Relaxed structures: Fr2Te3

In Fr2Te3, one Te atom in 18 (5-fold site) was replaced by As, Se or Bi. All runs used one cell of 30 atoms, in which the atoms and the lattice relaxed.

Fr2Te3 (Cc), relaxed in PBEsol:
{"group": "Cc", "cell": {"a": 8.35, "b": 12.501, "c": 8.433, "beta": 90.09}, "sites": [["Fr", "4a", 0.4997, 0.419, 0.5017], ["Fr", "4a", 0.4998, 0.0842, 0.7178], ["Te", "4a", 0.2422, 0.1741, 0.3585], ["Te", "4a", 0.2584, 0.3252, 0.8605], ["Te", "4a", 0.4999, 0.2225, 0.1517]]}

As substituting for Te (5-fold site) in Fr2Te3 (Cc), 1 in 18, spin-polarized, relaxed in PBEsol:
30
Lattice="4.1887 -6.2424 8.4518 4.1885 6.2251 8.4391 -8.369 -0.0085 8.4413" pbc="T T T"
Fr 0.025 0.982 4.22
Te -2.012 2.148 7.223
Te 2.159 -4.072 7.25
Te 2.025 2.164 7.251
Fr 4.164 5.209 8.445
Fr 0.028 -1.023 8.457
Te 4.173 -2.785 9.721
Te 0.014 3.445 9.72
As -4.18 -2.802 9.935
Fr -4.177 1.063 10.242
Fr 4.192 1.052 10.28
Te -6.229 -2.168 11.393
Te -2.125 -2.179 11.394
Te 2.032 -2.191 11.499
Te -2.146 4.035 11.477
Te 2.149 4.048 11.483
Fr -0.016 0.981 12.694
Te -4.177 2.738 13.932
Te 0.018 -3.452 13.973
Te 4.169 2.755 13.967
Fr -4.173 -1.062 14.5
Fr 4.188 -1.065 14.505
Fr 0.005 5.167 14.534
Te -2.156 -4.059 15.71
Te -2.039 2.204 15.692
Te 2.033 2.184 15.686
Fr 0.01 -1.005 16.909
Fr 4.194 1.039 18.722
Te -2.038 -2.19 19.903
Fr 0.012 0.928 21.157

Se substituting for Te (5-fold site) in Fr2Te3 (Cc), 1 in 18, relaxed in PBEsol:
30
Lattice="4.164 -6.2517 8.4262 4.1646 6.2655 8.4361 -8.3027 0.0063 8.4183" pbc="T T T"
Fr 0.011 1.021 4.214
Te 2.174 -4.089 7.22
Te -1.997 2.183 7.226
Te 2.005 2.187 7.249
Fr 0.022 -1.018 8.415
Fr 4.16 5.236 8.425
Te 4.139 -2.778 9.692
Te 0.031 3.48 9.698
Se -4.138 -2.676 9.96
Fr -4.142 1.034 10.245
Fr 4.164 1.057 10.26
Te -6.255 -2.164 11.429
Te -2.016 -2.157 11.425
Te 1.985 -2.184 11.475
Te -2.129 4.075 11.458
Te 2.172 4.089 11.471
Fr 0.014 1.036 12.662
Te 0.004 -3.479 13.915
Te -4.135 2.776 13.9
Te 4.168 2.766 13.921
Fr -4.135 -1.035 14.471
Fr 4.173 -1.043 14.469
Fr 0.007 5.199 14.539
Te -2.161 -4.063 15.671
Te -2.008 2.196 15.657
Te 2.032 2.215 15.674
Fr 0.023 -1.002 16.845
Fr 4.18 1.059 18.682
Te -2.002 -2.162 19.847
Fr 0.031 1.051 21.026

Bi substituting for Te (5-fold site) in Fr2Te3 (Cc), 1 in 18, relaxed in PBEsol:
30
Lattice="4.2211 -6.2435 8.4538 4.2239 6.2465 8.4547 -8.3773 -0.0013 8.4208" pbc="T T T"
Fr 0.027 0.991 4.242
Te -2.01 2.14 7.23
Te 2.159 -4.068 7.261
Te 2.041 2.188 7.277
Fr 0.05 -1.023 8.47
Fr 4.211 5.242 8.469
Te 4.244 -2.783 9.741
Te 0.019 3.463 9.739
Fr -4.166 1.112 10.264
Fr 4.231 1.063 10.29
Te -6.353 -2.152 11.467
Te -2.023 -2.166 11.466
Te 2.09 -2.179 11.487
Te -2.142 4.06 11.493
Te 2.19 4.059 11.451
Fr 0.046 0.984 12.684
Te -4.193 2.785 13.931
Te 0.067 -3.425 13.958
Te 4.245 2.8 13.96
Fr 0.07 5.22 14.417
Fr -4.165 -1.057 14.485
Fr 4.221 -1.049 14.527
Te -2.104 -4.053 15.699
Te -1.989 2.211 15.653
Te 2.046 2.156 15.756
Fr 0.044 -1.033 16.917
Bi 0.043 3.415 18.084
Fr 4.254 1.072 18.75
Te -1.991 -2.167 19.922
Fr 0.057 0.957 21.208
